Relaxed crystal structures

CrAsO4 (I41md), relaxed in PBE:
{"group": "I4_1md", "cell": {"a": 6.349, "c": 5.904}, "sites": [["Cr", "4a", 0, 0, 0], ["As", "4a", 0, 0, 0.516], ["O", "8b", 0, 0.3087, 0.9966], ["O", "8b", 0, 0.3094, 0.5189]]}

CrAsO4 (P21/c), relaxed in PBE:
{"group": "P2_1/c", "cell": {"a": 5.36, "b": 4.482, "c": 5.358, "beta": 113.22}, "sites": [["Cr", "2a", 0, 0, 0], ["As", "2d", 0.5, 0, 0.5], ["O", "4e", 0.8299, 0.3187, 0.1389], ["O", "4e", 0.3518, 0.2907, 0.6701]]}
